Relaxed structures: Fd-3m ZrW2(110) on Imma MgB7(011)

3 cells of ZrW2(110) on 3 of MgB7(011), with [001] along [1-11]; the film is strained by +0.9% and −4.9% in the plane and +1.9% along its normal. The learned potential PET-MAD placed the film on the substrate, for up to three pairs of terminations. DFT then relaxed up to 6 Å on each side of the interface, with the rest of the substrate held and the rest of the film rigid, and the same atoms of each slab alone.

The interface (252 B, 36 Mg, 60 W and 30 Zr atoms), relaxed in r2SCAN+rVV10:
378
Lattice="-2.9772 6.5951 0 -14.8862 -6.5951 0 0 0 44.8" pbc="T T F"
B -12.758 -4.416 6.931
B -11.058 -4.418 6.926
B -9.781 2.179 6.931
B -8.08 2.177 6.926
B -3.826 2.179 6.931
B -2.126 2.177 6.926
B -16.263 0.401 6.976
B -13.506 0.41 6.977
B -10.309 0.401 6.976
B -7.551 0.41 6.977
B -4.354 0.401 6.976
B -1.597 0.41 6.977
Mg -11.886 -2.177 7.074
Mg -5.931 -2.177 7.074
Mg -2.954 4.418 7.074
B -14.888 -0.608 7.216
B -8.934 -0.608 7.216
B -2.979 -0.608 7.216
B -14.885 -6.306 7.507
B -11.908 0.289 7.507
B -5.954 0.289 7.507
B -15.796 -3.606 7.903
B -13.976 -3.606 7.901
B -9.841 -3.606 7.903
B -14.885 1.001 7.851
B -8.931 1.001 7.851
B -2.976 1.001 7.851
B -10.999 2.99 7.901
B -6.864 2.989 7.903
B -5.044 2.99 7.901
B -14.884 -2.066 8.142
B -8.93 -2.066 8.142
B -5.953 4.529 8.142
B -14.887 -4.876 8.725
B -11.91 1.719 8.725
B -5.955 1.719 8.725
B -16.335 -2.499 9.184
B -13.434 -2.501 9.181
B -10.38 -2.499 9.184
B -7.48 -2.501 9.181
B -7.403 4.096 9.184
B -4.503 4.094 9.181
B -11.908 -1.728 9.317
B -5.954 -1.728 9.317
Mg -16.4 -0.088 9.274
Mg -13.374 -0.091 9.273
Mg -10.445 -0.088 9.274
Mg -7.42 -0.091 9.273
Mg -4.491 -0.088 9.274
Mg -1.465 -0.091 9.273
B -2.977 4.867 9.317
B -11.908 -5.122 9.617
B -13.42 -4.229 9.569
B -10.398 -4.228 9.571
B -8.931 1.473 9.617
B -2.977 1.473 9.617
B -10.442 2.366 9.569
B -7.421 2.367 9.571
B -4.488 2.366 9.569
B -1.466 2.367 9.571
B -14.885 -1.788 9.99
B -8.931 -1.788 9.99
B -5.953 4.807 9.99
B -14.886 -4.616 10.565
B -11.908 1.979 10.565
B -5.954 1.979 10.565
B -15.804 -3.074 10.837
B -13.966 -3.074 10.835
B -9.85 -3.074 10.837
B -8.012 -3.074 10.835
B -6.872 3.521 10.837
B -5.034 3.521 10.835
B -11.909 -1.039 10.919
B -5.955 -1.039 10.919
B -14.887 -0.208 10.878
B -8.932 -0.208 10.878
B -2.978 -0.208 10.878
B -2.977 5.556 10.919
B -14.886 -5.957 11.652
B -11.909 0.638 11.652
B -5.955 0.638 11.652
Mg -11.909 -4.718 11.827
B -16.392 -0.431 11.774
B -13.38 -0.431 11.774
B -10.438 -0.431 11.774
B -7.426 -0.431 11.774
B -4.483 -0.431 11.774
B -1.471 -0.431 11.774
Mg -8.932 1.877 11.827
Mg -2.977 1.877 11.827
B -12.836 -2.189 11.924
B -10.982 -2.189 11.924
B -6.881 -2.189 11.924
B -5.027 -2.189 11.924
B -3.904 4.406 11.924
B -2.05 4.406 11.924
B -13.959 -6.11 13.194
B -12.836 0.485 13.194
B -10.982 0.485 13.194
B -6.881 0.485 13.194
B -5.027 0.485 13.194
B -0.927 0.485 13.194
Mg -14.886 -3.581 13.29
Mg -8.932 -3.581 13.29
B -16.392 -1.274 13.344
B -13.38 -1.274 13.344
B -10.438 -1.274 13.344
B -7.426 -1.274 13.344
B -4.483 -1.274 13.344
Mg -5.955 3.014 13.29
B -4.448 5.321 13.344
B -11.909 -2.342 13.466
B -5.955 -2.342 13.466
B -2.977 4.253 13.466
B -14.886 -1.445 14.202
B -8.932 -1.445 14.202
B -11.909 -0.657 14.214
B -5.955 -0.657 14.214
B -5.955 5.15 14.202
B -2.977 5.938 14.214
B -12.836 -5.25 14.301
B -13.959 1.345 14.301
B -9.859 1.345 14.301
B -8.005 1.345 14.301
B -3.904 1.345 14.301
B -2.05 1.345 14.301
B -11.909 -3.718 14.534
B -8.932 2.877 14.534
B -2.977 2.877 14.534
B -14.886 0.075 15.155
B -8.932 0.075 15.155
B -2.977 0.075 15.155
B -13.38 -4.1 15.54
B -10.438 -4.1 15.54
B -10.403 2.495 15.54
B -7.461 2.495 15.54
B -4.448 2.495 15.54
B -1.506 2.495 15.54
B -14.886 -3.226 15.586
B -8.932 -3.226 15.586
B -5.955 3.369 15.586
Mg -16.375 -1.667 15.754
Mg -13.398 -1.667 15.754
Mg -10.42 -1.667 15.754
Mg -7.443 -1.667 15.754
Mg -4.466 -1.667 15.754
Mg -4.466 4.928 15.754
B -11.909 -0.108 15.923
B -5.955 -0.109 15.923
B -2.977 6.487 15.923
B -13.38 -5.83 15.968
B -13.415 0.765 15.968
B -10.403 0.765 15.968
B -7.461 0.765 15.968
B -4.448 0.765 15.968
B -1.506 0.765 15.968
B -11.909 -3.41 16.353
B -8.932 3.185 16.353
B -2.977 3.185 16.353
B -14.886 0.383 16.974
B -8.932 0.383 16.974
B -2.977 0.383 16.974
B -12.836 -4.68 17.207
B -10.982 -4.68 17.207
B -9.859 1.915 17.207
B -8.005 1.915 17.207
B -3.904 1.915 17.207
B -2.05 1.915 17.207
B -14.886 -2.678 17.294
B -8.932 -2.678 17.294
B -11.909 -1.889 17.306
B -5.955 -1.889 17.306
B -5.955 3.917 17.294
B -2.977 4.706 17.306
B -14.886 -0.992 18.043
B -8.932 -0.993 18.043
B -2.977 -0.993 18.043
Mg -14.886 -6.348 18.218
B -16.357 -2.061 18.164
B -13.415 -2.061 18.164
B -10.403 -2.061 18.164
B -7.461 -2.061 18.164
Mg -11.909 0.247 18.218
Mg -5.955 0.247 18.218
B -7.426 4.534 18.164
B -4.483 4.534 18.164
B -15.813 -3.82 18.314
B -13.959 -3.82 18.314
B -9.859 -3.82 18.314
B -10.982 2.775 18.314
B -6.881 2.775 18.314
B -5.027 2.775 18.314
B -15.813 -1.145 19.584
B -13.959 -1.145 19.584
B -9.859 -1.145 19.584
B -8.005 -1.145 19.584
B -3.904 -1.145 19.584
B -5.027 5.45 19.584
Mg -11.909 -5.212 19.681
B -16.357 -2.904 19.735
B -13.415 -2.904 19.735
B -10.403 -2.904 19.735
B -7.461 -2.904 19.735
Mg -8.932 1.384 19.681
Mg -2.977 1.383 19.681
B -7.426 3.691 19.735
B -4.483 3.691 19.735
B -14.886 -3.972 19.856
B -11.909 2.623 19.856
B -5.955 2.623 19.856
B -14.867 -2.289 20.626
B -8.918 -2.305 20.58
B -8.928 3.513 20.591
B -3 3.54 20.604
B -5.959 4.283 20.574
B -11.94 -3.087 20.665
B -12.811 -0.312 20.69
B -10.963 -0.302 20.664
B -6.876 -0.277 20.667
B -5.023 -0.278 20.675
B -16.931 -0.227 20.74
B -0.936 -0.223 20.687
B -11.89 1.237 20.879
B -5.951 1.244 20.894
B -14.889 -5.287 20.979
B -5.956 -1.559 21.509
B -3.005 5.08 21.533
B -11.888 -1.583 21.58
B -13.326 0.846 21.901
B -10.389 0.884 21.851
B -7.412 0.866 21.915
B -4.501 0.893 21.913
B -8.906 1.744 21.934
B -1.516 0.93 21.955
B -3.044 1.792 22.014
B -13.435 -5.685 22.06
B -11.866 -4.905 22.052
Mg -10.357 -3.308 22.136
Mg -7.423 3.293 22.111
Mg -1.497 3.319 22.125
Mg -7.398 -3.271 22.193
B -8.897 -1.712 22.217
Mg -4.472 3.407 22.22
B -5.983 4.983 22.186
B -14.876 -1.746 22.338
B -7.412 -0.872 22.312
B -10.376 -0.845 22.285
B -4.515 -0.842 22.324
B -4.494 5.788 22.293
B -13.324 -0.866 22.376
B -16.449 -0.842 22.407
B -11.831 1.572 22.648
B -5.943 1.54 22.709
Mg -13.15 -3.246 22.822
B -14.905 -4.981 22.869
B -5.953 -1.273 23.323
B -3.126 5.362 23.331
B -11.76 -1.204 23.437
B -12.643 0.336 23.533
B -10.871 0.347 23.466
B -1.026 0.323 23.539
B -6.872 0.245 23.576
B -5.028 0.296 23.578
B -8.877 -3.574 23.736
B -17.131 0.239 23.718
B -8.949 2.199 23.67
B -5.998 2.956 23.727
B -11.526 -4.677 23.752
B -15.059 -3.367 23.844
B -3.179 2.368 23.819
Mg -14.782 -0.471 24.211
B -8.856 3.822 24.348
Mg -9.19 -1.279 24.375
Mg -3.823 -1.63 24.505
B -7.519 2.777 24.504
B -1.776 2.937 24.499
B -3.13 4.078 24.531
B -2.192 1.27 24.609
B -10.346 2.943 24.615
B -10.359 -3.577 24.657
B -7.995 1.064 24.694
B -9.788 1.194 24.848
B -4.68 3.326 24.795
B -3.883 0.806 24.873
B -13.315 1.175 24.871
B -11.517 -2.244 24.965
B -13.989 -3.223 25.205
B -16.693 0.094 25.429
W -5.971 1.606 25.574
W -12.182 -4.383 25.73
W -1.773 -0.41 25.7
W -11.392 -0.103 25.662
W -6.868 -1.609 25.817
W -15.854 -2.318 25.851
W -10.56 2.256 26.917
Zr -3.107 2.254 26.886
W -7.937 3.228 26.859
W -5.446 4.078 27.012
Zr -14.83 -4.808 27.105
Zr -9.979 -2.45 27.069
Zr -13.143 -1.94 27.126
Zr -8.356 0.273 27.116
W -13.042 1.143 27.084
Zr -4.713 -0.426 27.197
W -15.419 -0.07 27.225
W -2.965 5.308 27.196
W -7.01 -2.252 28.362
W -2.002 -0.155 28.435
W -11.023 -0.019 28.424
W -6.047 2.017 28.373
W -12.033 -4.416 28.462
W -15.921 -2.333 28.508
W -11.492 -2.251 29.825
W -9 -1.163 29.79
Zr -13.831 -0.338 29.844
W -6.512 -0.107 29.82
W -4.034 0.976 29.796
Zr -8.895 1.862 29.783
W -1.561 2.064 29.808
Zr -12.101 2.422 29.8
Zr -3.922 3.97 29.806
Zr -7.107 4.527 29.782
W -13.966 -3.393 29.854
Zr -17.065 0.171 29.856
W -11.979 -4.494 31.198
W -15.948 -2.297 31.197
W -7.017 -2.296 31.198
W -10.986 -0.098 31.197
W -2.055 -0.097 31.198
W -6.023 2.1 31.197
Zr -14.832 -4.768 32.568
Zr -9.87 -2.57 32.568
Zr -13.094 -2.021 32.567
Zr -4.908 -0.372 32.568
W -15.453 -0.098 32.567
Zr -8.132 0.177 32.567
W -12.971 1.002 32.566
W -10.491 2.1 32.567
Zr -3.17 2.376 32.567
W -8.008 3.2 32.566
W -5.529 4.299 32.567
W -3.046 5.398 32.566
W -11.977 -4.495 33.925
W -15.948 -2.297 33.925
W -7.015 -2.297 33.925
W -10.986 -0.098 33.925
W -2.053 -0.098 33.925
W -6.024 2.1 33.925
W -13.962 -3.395 35.317
W -11.482 -2.299 35.32
W -9 -1.197 35.317
Zr -13.852 -0.348 35.306
W -6.52 -0.1 35.32
Zr -17.052 0.151 35.306
W -4.038 1.001 35.317
Zr -8.89 1.851 35.306
W -1.558 2.098 35.32
Zr -12.09 2.349 35.306
Zr -3.928 4.049 35.306
Zr -7.128 4.547 35.306
W -11.972 -4.501 36.732
W -15.946 -2.292 36.724
W -7.01 -2.303 36.732
W -10.984 -0.093 36.724
W -2.048 -0.105 36.732
W -6.022 2.105 36.724
Zr -14.818 -4.798 37.87
Zr -9.856 -2.6 37.87
Zr -13.108 -1.991 37.87
Zr -4.894 -0.402 37.87
Zr -8.146 0.208 37.87
W -12.963 1 37.949
Zr -3.184 2.406 37.87
W -8.001 3.199 37.949
W -3.038 5.397 37.949
W -15.455 -0.095 37.954
W -10.493 2.103 37.954
W -5.531 4.301 37.954

The strained slab of Fd-3m ZrW2(110) alone (60 W and 30 Zr atoms), relaxed in r2SCAN+rVV10:
90
Lattice="-2.9772 6.5951 0 -14.8862 -6.5951 0 0 0 25.6" pbc="T T F"
W -12.158 -4.252 6.771
W -16.044 -2.269 6.771
W -7.196 -2.053 6.771
W -11.082 -0.071 6.771
W -2.234 0.145 6.771
W -6.119 2.127 6.771
W -15.589 0.037 7.873
W -13.108 1.136 7.873
W -10.627 2.235 7.873
W -8.146 3.334 7.873
W -5.665 4.433 7.873
W -3.184 5.533 7.873
Zr -14.963 -4.643 7.977
Zr -10.002 -2.445 7.977
Zr -13.237 -1.878 7.978
Zr -5.039 -0.247 7.977
Zr -8.275 0.321 7.978
Zr -3.313 2.519 7.978
W -12.118 -4.355 9.296
W -16.083 -2.166 9.296
W -7.156 -2.156 9.296
W -11.121 0.032 9.296
W -2.194 0.042 9.296
W -6.159 2.231 9.296
Zr -14.226 -6.283 10.652
Zr -9.264 -4.085 10.652
W -14.101 -3.26 10.684
W -11.62 -2.161 10.684
Zr -4.302 -1.886 10.652
W -9.139 -1.062 10.684
Zr -13.976 -0.238 10.651
W -6.658 0.037 10.684
W -4.177 1.136 10.684
Zr -9.014 1.96 10.651
W -1.696 2.236 10.684
Zr -4.052 4.159 10.651
W -12.117 -4.359 12.046
W -16.085 -2.162 12.046
W -7.155 -2.161 12.046
W -11.123 0.037 12.046
W -2.192 0.038 12.046
W -6.161 2.235 12.046
Zr -14.97 -4.633 13.416
Zr -10.008 -2.435 13.416
Zr -13.232 -1.886 13.416
Zr -5.046 -0.237 13.416
W -15.591 0.037 13.416
Zr -8.27 0.312 13.416
W -13.108 1.137 13.415
W -10.629 2.236 13.416
Zr -3.308 2.511 13.416
W -8.146 3.335 13.415
W -5.667 4.434 13.416
W -3.184 5.533 13.415
W -12.115 -4.36 14.774
W -16.085 -2.162 14.774
W -7.152 -2.162 14.774
W -11.123 0.037 14.774
W -2.191 0.037 14.774
W -6.161 2.235 14.774
W -14.1 -3.26 16.165
W -11.62 -2.163 16.168
W -9.138 -1.062 16.165
Zr -13.99 -0.212 16.154
W -6.658 0.035 16.168
Zr -17.19 0.286 16.154
W -4.176 1.137 16.165
Zr -9.028 1.986 16.154
W -1.696 2.233 16.168
Zr -12.228 2.484 16.154
Zr -4.066 4.184 16.154
Zr -7.266 4.683 16.154
W -12.11 -4.366 17.58
W -16.084 -2.157 17.573
W -7.148 -2.168 17.58
W -11.122 0.042 17.573
W -2.186 0.03 17.58
W -6.16 2.24 17.573
Zr -14.956 -4.663 18.719
Zr -9.994 -2.465 18.719
Zr -13.246 -1.856 18.718
Zr -5.032 -0.267 18.719
Zr -8.284 0.343 18.718
Zr -3.322 2.541 18.718
W -15.593 0.04 18.802
W -13.1 1.136 18.798
W -10.631 2.238 18.802
W -8.138 3.334 18.798
W -5.668 4.437 18.802
W -3.176 5.532 18.798

The interface (252 B, 36 Mg, 60 W and 30 Zr atoms), relaxed in r2SCAN+rVV10:
378
Lattice="-2.9772 6.5951 0 -14.8862 -6.5951 0 0 0 46.08" pbc="T T F"
B -12.758 -4.416 7.123
B -11.058 -4.418 7.118
B -9.781 2.179 7.123
B -8.08 2.177 7.118
B -3.826 2.179 7.123
B -2.126 2.177 7.118
B -16.263 0.401 7.168
B -13.506 0.41 7.169
B -10.309 0.401 7.168
B -7.551 0.41 7.169
B -4.354 0.401 7.168
B -1.597 0.41 7.169
Mg -11.886 -2.177 7.266
Mg -5.931 -2.177 7.266
Mg -2.954 4.418 7.266
B -14.888 -0.608 7.408
B -8.934 -0.608 7.408
B -2.979 -0.608 7.408
B -14.885 -6.306 7.699
B -11.908 0.289 7.699
B -5.954 0.289 7.699
B -14.885 1.001 8.043
B -8.931 1.001 8.043
B -2.976 1.001 8.043
B -15.796 -3.606 8.095
B -13.976 -3.606 8.093
B -9.841 -3.606 8.095
B -10.999 2.99 8.093
B -6.864 2.989 8.095
B -5.044 2.99 8.093
B -14.884 -2.066 8.333
B -8.93 -2.066 8.333
B -5.953 4.529 8.333
B -14.887 -4.876 8.916
B -11.91 1.719 8.916
B -5.955 1.719 8.916
B -16.335 -2.499 9.376
B -13.434 -2.501 9.373
B -10.38 -2.499 9.376
B -7.48 -2.501 9.373
B -7.403 4.096 9.376
B -4.503 4.094 9.373
B -11.908 -1.728 9.509
B -5.954 -1.728 9.509
Mg -16.4 -0.088 9.466
Mg -13.374 -0.091 9.465
Mg -10.445 -0.088 9.466
Mg -7.42 -0.091 9.465
Mg -4.491 -0.088 9.466
Mg -1.465 -0.091 9.465
B -2.977 4.867 9.509
B -11.908 -5.122 9.808
B -13.42 -4.229 9.761
B -10.398 -4.228 9.763
B -8.931 1.473 9.808
B -2.977 1.473 9.808
B -10.442 2.366 9.761
B -7.421 2.367 9.763
B -4.488 2.366 9.761
B -1.466 2.367 9.763
B -14.885 -1.788 10.182
B -8.931 -1.788 10.182
B -5.953 4.807 10.182
B -14.886 -4.616 10.757
B -11.908 1.979 10.757
B -5.954 1.979 10.757
B -15.804 -3.074 11.029
B -13.966 -3.074 11.027
B -9.85 -3.074 11.029
B -8.012 -3.074 11.027
B -6.872 3.521 11.029
B -5.034 3.521 11.027
B -11.909 -1.039 11.11
B -5.955 -1.039 11.11
B -14.887 -0.208 11.07
B -8.932 -0.208 11.07
B -2.978 -0.208 11.07
B -2.977 5.556 11.11
B -14.886 -5.957 11.844
B -11.909 0.638 11.844
B -5.955 0.638 11.844
Mg -11.909 -4.718 12.019
B -16.392 -0.431 11.966
B -13.38 -0.431 11.966
B -10.438 -0.431 11.966
B -7.426 -0.431 11.966
B -4.483 -0.431 11.966
B -1.471 -0.431 11.966
Mg -8.932 1.877 12.019
Mg -2.977 1.877 12.019
B -12.836 -2.189 12.116
B -10.982 -2.189 12.116
B -6.881 -2.189 12.116
B -5.027 -2.189 12.116
B -3.904 4.406 12.116
B -2.05 4.406 12.116
B -13.959 -6.11 13.386
B -12.836 0.485 13.386
B -10.982 0.485 13.386
B -6.881 0.485 13.386
B -5.027 0.485 13.386
B -0.927 0.485 13.386
Mg -14.886 -3.581 13.482
Mg -8.932 -3.581 13.482
B -16.392 -1.274 13.536
B -13.38 -1.274 13.536
B -10.438 -1.274 13.536
B -7.426 -1.274 13.536
B -4.483 -1.274 13.536
Mg -5.955 3.014 13.482
B -4.448 5.321 13.536
B -11.909 -2.342 13.657
B -5.955 -2.342 13.657
B -2.977 4.253 13.657
B -14.886 -1.445 14.394
B -8.932 -1.445 14.394
B -11.909 -0.657 14.406
B -5.955 -0.657 14.406
B -5.955 5.15 14.394
B -2.977 5.938 14.406
B -12.836 -5.25 14.493
B -13.959 1.345 14.493
B -9.859 1.345 14.493
B -8.005 1.345 14.493
B -3.904 1.345 14.493
B -2.05 1.345 14.493
B -11.909 -3.718 14.726
B -8.932 2.877 14.726
B -2.977 2.877 14.726
B -14.886 0.075 15.347
B -8.932 0.075 15.347
B -2.977 0.075 15.347
B -13.38 -4.1 15.732
B -10.438 -4.1 15.732
B -10.403 2.495 15.732
B -7.461 2.495 15.732
B -4.448 2.495 15.732
B -1.506 2.495 15.732
B -14.886 -3.226 15.777
B -8.932 -3.226 15.777
B -5.955 3.369 15.777
Mg -16.375 -1.667 15.946
Mg -13.398 -1.667 15.946
Mg -10.42 -1.667 15.946
Mg -7.443 -1.667 15.946
Mg -4.466 -1.667 15.946
Mg -4.466 4.928 15.946
B -11.909 -0.108 16.114
B -5.955 -0.109 16.114
B -2.977 6.487 16.114
B -13.38 -5.83 16.16
B -13.415 0.765 16.16
B -10.403 0.765 16.16
B -7.461 0.765 16.16
B -4.448 0.765 16.16
B -1.506 0.765 16.16
B -11.909 -3.41 16.544
B -8.932 3.185 16.544
B -2.977 3.185 16.544
B -14.886 0.383 17.166
B -8.932 0.383 17.166
B -2.977 0.383 17.166
B -12.836 -4.68 17.399
B -10.982 -4.68 17.399
B -9.859 1.915 17.399
B -8.005 1.915 17.399
B -3.904 1.915 17.399
B -2.05 1.915 17.399
B -14.886 -2.678 17.486
B -8.932 -2.678 17.486
B -11.909 -1.889 17.498
B -5.955 -1.889 17.498
B -5.955 3.917 17.486
B -2.977 4.706 17.498
B -14.886 -0.992 18.234
B -8.932 -0.993 18.234
B -2.977 -0.993 18.234
Mg -14.886 -6.348 18.41
B -16.357 -2.061 18.356
B -13.415 -2.061 18.356
B -10.403 -2.061 18.356
B -7.461 -2.061 18.356
Mg -11.909 0.247 18.41
Mg -5.955 0.247 18.41
B -7.426 4.534 18.356
B -4.483 4.534 18.356
B -15.813 -3.82 18.506
B -13.959 -3.82 18.506
B -9.859 -3.82 18.506
B -10.982 2.775 18.506
B -6.881 2.775 18.506
B -5.027 2.775 18.506
B -15.813 -1.145 19.776
B -13.959 -1.145 19.776
B -9.859 -1.145 19.776
B -8.005 -1.145 19.776
B -3.904 -1.145 19.776
B -5.027 5.45 19.776
Mg -11.909 -5.212 19.873
B -16.357 -2.904 19.926
B -13.415 -2.904 19.926
B -10.403 -2.904 19.926
B -7.461 -2.904 19.926
Mg -8.932 1.384 19.873
Mg -2.977 1.383 19.873
B -7.426 3.691 19.926
B -4.483 3.691 19.926
B -14.886 -3.972 20.048
B -11.909 2.623 20.048
B -5.955 2.623 20.048
B -11.91 -3.072 20.778
B -14.893 -2.305 20.789
B -8.939 -2.285 20.802
B -16.945 -0.285 20.849
B -0.931 -0.267 20.834
B -8.897 3.533 20.813
B -2.99 3.505 20.803
B -5.953 4.267 20.768
B -12.823 -0.278 20.87
B -10.967 -0.269 20.908
B -6.91 -0.26 20.945
B -5.042 -0.25 20.868
B -14.891 -5.354 21.036
B -11.913 1.26 21.129
B -5.973 1.278 21.162
B -11.908 -1.55 21.736
B -5.92 -1.556 21.727
B -2.984 5.046 21.693
B -13.438 -5.714 22.066
B -11.932 -4.871 22.11
B -13.403 0.857 22.098
B -4.458 0.908 22.102
B -1.48 0.924 22.056
B -2.984 1.814 22.136
B -10.462 0.872 22.192
Mg -13.405 -3.278 22.328
B -7.416 0.873 22.27
Mg -10.435 3.288 22.32
B -5.93 4.984 22.329
Mg -10.496 -3.275 22.372
B -8.935 1.72 22.363
Mg -4.489 3.331 22.441
Mg -1.533 3.386 22.411
B -14.894 -1.659 22.462
B -8.941 -1.748 22.549
B -13.372 -0.871 22.518
B -16.402 -0.841 22.537
B -4.431 -0.835 22.458
B -4.412 5.76 22.471
B -7.362 -0.889 22.616
B -10.464 -0.848 22.584
Mg -7.456 3.351 22.627
B -14.902 -5.008 22.818
B -5.944 1.536 23.035
B -11.969 1.55 22.961
B -5.832 -1.281 23.516
B -2.963 5.345 23.53
B -11.924 -1.278 23.578
B -17.014 0.308 23.697
B -4.902 0.285 23.702
B -0.915 0.342 23.665
B -11.978 -4.425 23.83
B -12.893 0.254 23.765
B -14.88 -3.579 23.901
B -8.977 -3.483 23.875
B -6.643 0.201 23.908
B -11.097 0.315 23.864
B -2.982 2.327 23.958
B -9.145 2.356 24.082
B -5.894 2.906 24.218
Mg -8.843 -0.338 24.373
Mg -5.277 5.29 24.568
B -10.597 -4.048 24.698
B -13.348 -3.728 24.716
B -11.895 -2.71 24.685
B -8.878 3.959 24.701
B -12.889 -5.537 24.805
B -2.055 1.152 24.789
B -1.524 2.907 24.799
B -2.911 4.011 24.761
B -14.15 0.909 24.883
B -3.821 1.091 24.942
B -10.543 3.059 24.895
Mg -14.111 -1.456 24.961
B -4.335 2.886 24.97
B -10.157 1.318 25.096
B -7.239 3.391 25.133
W -14.899 -5.171 25.646
W -4.876 -0.872 25.681
W -9.573 -2.758 25.863
B -8.948 1.086 26.346
Zr -6.003 1.584 26.701
W -15.665 0.168 26.888
W -3.362 5.482 26.927
Zr -10.865 -0.515 27.002
W -13.245 1.31 26.971
Zr -12.602 -3.395 27.081
Zr -15.91 -2.843 27.123
Zr -7.604 -1.154 27.073
Zr -2.691 0.856 27.112
W -10.727 2.381 27.072
W -8.318 3.417 27.078
W -5.808 4.48 27.071
W -14.737 -5.396 28.339
W -13.733 -0.926 28.288
W -9.783 -3.113 28.435
W -4.827 -0.942 28.379
W -3.816 3.422 28.377
W -8.766 1.249 28.482
Zr -11.887 -5.093 29.735
W -14.248 -3.146 29.737
W -11.787 -2.011 29.749
Zr -16.606 -1.23 29.744
W -4.315 1.25 29.744
Zr -6.918 -2.87 29.793
W -9.289 -0.951 29.798
Zr -1.943 -0.722 29.753
W -6.784 0.147 29.784
Zr -11.638 0.981 29.776
W -1.826 2.332 29.751
Zr -6.681 3.165 29.754
W -14.728 -5.359 31.126
W -13.754 -0.949 31.131
W -4.809 -0.948 31.137
W -3.82 3.433 31.147
W -9.788 -3.148 31.154
W -8.776 1.243 31.174
Zr -12.63 -3.428 32.52
Zr -15.854 -2.879 32.519
Zr -7.668 -1.229 32.52
Zr -10.892 -0.68 32.519
W -15.731 0.144 32.518
Zr -2.706 0.969 32.52
W -13.251 1.243 32.519
Zr -5.93 1.518 32.519
W -10.768 2.342 32.518
W -8.289 3.441 32.519
W -5.806 4.541 32.518
W -3.327 5.64 32.519
W -14.737 -5.357 33.888
W -9.775 -3.158 33.888
W -13.748 -0.951 33.877
W -4.813 -0.96 33.888
W -8.786 1.248 33.877
W -3.824 3.446 33.877
Zr -11.876 -5.1 35.266
W -14.239 -3.132 35.253
Zr -6.914 -2.902 35.266
W -11.778 -2.043 35.253
Zr -16.598 -1.238 35.273
W -9.277 -0.934 35.253
Zr -1.952 -0.703 35.266
W -6.815 0.156 35.253
Zr -11.636 0.96 35.273
W -4.315 1.264 35.253
W -1.853 2.354 35.253
Zr -6.674 3.159 35.273
W -14.733 -5.362 36.584
W -9.771 -3.164 36.584
W -4.809 -0.965 36.584
W -13.75 -0.934 36.696
W -8.788 1.264 36.696
W -3.826 3.463 36.696
Zr -12.606 -3.469 37.879
Zr -15.841 -2.896 37.869
Zr -7.644 -1.271 37.879
Zr -10.878 -0.698 37.869
Zr -2.682 0.928 37.879
Zr -5.916 1.501 37.869
W -15.691 0.149 38.017
W -13.276 1.209 38.033
W -10.729 2.348 38.017
W -8.314 3.408 38.033
W -5.766 4.546 38.017
W -3.352 5.606 38.033
W -14.75 -5.332 39.082
W -9.788 -3.134 39.082
W -4.826 -0.936 39.082

The strained slab of Fd-3m ZrW2(110) alone (60 W and 30 Zr atoms), relaxed in r2SCAN+rVV10:
90
Lattice="-2.9772 6.5951 0 -14.8862 -6.5951 0 0 0 26.88" pbc="T T F"
W -14.784 -5.399 6.828
W -9.822 -3.201 6.828
W -4.859 -1.003 6.828
Zr -12.655 -3.522 8.023
Zr -15.889 -2.952 7.975
Zr -7.693 -1.323 8.023
Zr -10.928 -0.753 7.975
W -15.745 0.064 7.959
Zr -2.731 0.875 8.023
W -13.298 1.142 7.952
Zr -5.965 1.445 7.975
W -10.783 2.262 7.96
W -8.336 3.34 7.952
W -5.821 4.461 7.959
W -3.374 5.539 7.952
W -13.797 -1.006 9.248
W -8.835 1.192 9.248
W -3.873 3.391 9.248
W -14.779 -5.424 9.35
W -9.817 -3.226 9.35
W -4.855 -1.027 9.35
Zr -11.923 -5.155 10.684
W -14.285 -3.204 10.691
Zr -6.961 -2.957 10.684
W -11.813 -2.11 10.691
Zr -16.641 -1.302 10.674
W -9.323 -1.006 10.691
Zr -1.999 -0.758 10.684
W -6.851 0.088 10.691
Zr -11.679 0.897 10.674
W -4.361 1.193 10.691
W -1.889 2.286 10.691
Zr -6.717 3.095 10.674
W -14.783 -5.414 12.07
W -9.821 -3.216 12.07
W -13.791 -1.015 12.07
W -4.859 -1.018 12.07
W -8.829 1.183 12.07
W -3.867 3.381 12.07
Zr -12.676 -3.487 13.441
Zr -15.899 -2.938 13.441
Zr -7.714 -1.289 13.441
Zr -10.938 -0.74 13.441
W -15.776 0.084 13.44
Zr -2.752 0.909 13.441
W -13.297 1.183 13.441
Zr -5.975 1.458 13.441
W -10.814 2.283 13.44
W -8.335 3.382 13.441
W -5.852 4.481 13.44
W -3.373 5.58 13.441
W -14.782 -5.416 14.81
W -9.82 -3.218 14.81
W -13.794 -1.01 14.799
W -4.858 -1.02 14.81
W -8.832 1.188 14.799
W -3.87 3.386 14.799
Zr -11.921 -5.16 16.187
W -14.285 -3.192 16.174
Zr -6.959 -2.962 16.187
W -11.823 -2.103 16.175
Zr -16.643 -1.298 16.194
W -9.323 -0.994 16.174
Zr -1.997 -0.763 16.187
W -6.861 0.096 16.175
Zr -11.681 0.9 16.194
W -4.361 1.204 16.174
W -1.899 2.294 16.175
Zr -6.719 3.099 16.194
W -14.779 -5.422 17.506
W -9.816 -3.224 17.506
W -4.854 -1.025 17.506
W -13.796 -0.994 17.617
W -8.834 1.205 17.617
W -3.872 3.403 17.617
Zr -12.652 -3.529 18.8
Zr -15.886 -2.956 18.79
Zr -7.689 -1.33 18.8
Zr -10.924 -0.757 18.79
Zr -2.727 0.868 18.8
Zr -5.962 1.441 18.79
W -15.736 0.089 18.939
W -10.774 2.288 18.939
W -5.812 4.486 18.939
W -13.322 1.15 18.955
W -8.36 3.348 18.955
W -3.397 5.546 18.955
W -14.796 -5.392 20.004
W -9.834 -3.194 20.004
W -4.872 -0.995 20.004
